Relaxed point defects in Ga9K7S16 (P-1)

Each is one defect in a periodic cell, named by the atoms that it adds and removes. Nearby atoms may have rearranged, and its site needn't be the most stable one. Unless it was free, the lattice is the bulk crystal's, which may come from another functional.

One Ga vacancy (Ga17K14S32, net moment 1 μB), relaxed in r2SCAN+rVV10:
63
Lattice="-0.0454 -10.3585 -0.0073 -10.3626 -0.0092 -0.0077 2.6989 0.0857 -14.55" pbc="T T T"
S -5.686 -5.75 -13.603
S 2.129 -8.411 -13.498
S -3.058 -3.145 -13.535
S -0.283 -0.671 -13.467
K -3.226 -8.247 -12.992
K -0.599 -5.701 -12.995
K 2.074 -3.19 -13.016
K -5.753 -0.502 -12.984
Ga -6.98 -7.013 -12.176
Ga -4.442 -4.428 -12.209
Ga -1.753 -1.848 -12.175
Ga 0.765 -9.567 -12.102
S 1.99 -5.696 -10.991
S -5.76 -3.026 -10.99
S -5.69 -8.373 -10.928
S -0.58 -8.199 -10.931
S -3.065 -5.715 -10.935
S -3.12 -0.567 -10.908
S -0.523 -3.218 -10.842
S -8.241 -0.328 -10.511
Ga -1.867 -9.558 -9.679
Ga -7.013 -4.445 -9.697
Ga -4.455 -6.982 -9.645
Ga 0.767 -1.931 -9.564
K -0.373 -5.764 -8.86
K -3.277 -3.296 -8.897
K -5.514 -0.404 -8.871
Ga 1.441 -9.388 -8.366
S -3.153 -8.323 -8.285
S -5.665 -5.62 -8.291
S -8.292 -3.193 -8.272
S -0.454 -0.458 -8.202
S -7.27 -9.627 -6.493
S 0.55 -7.167 -6.306
S -2.083 -4.612 -6.32
S -4.547 -1.962 -6.326
K -4.524 -7.005 -5.706
K -7.318 -4.478 -5.689
K -1.919 -9.846 -5.608
Ga -5.92 -0.704 -5.025
Ga -8.511 -8.409 -4.93
Ga -0.754 -5.829 -4.935
Ga -3.262 -3.261 -4.909
S -4.613 -9.681 -3.851
S -2.023 -7.216 -3.658
S -7.177 -7.059 -3.701
S 0.639 -4.592 -3.658
S -7.183 -2.018 -3.738
S 0.528 -9.665 -3.616
S -4.664 -4.515 -3.622
S -2.035 -1.889 -3.593
Ga -5.909 -8.451 -2.442
Ga -3.275 -5.816 -2.389
Ga -0.692 -3.264 -2.42
Ga -8.429 -0.66 -2.436
K -2.029 -9.687 -1.622
K -9.803 -7.09 -1.632
K -7.196 -4.485 -1.649
K -4.611 -1.87 -1.649
S -4.558 -7.197 -1.069
S -9.697 -1.993 -1.068
S -7.109 -9.794 -1.04
S -1.957 -4.573 -0.994
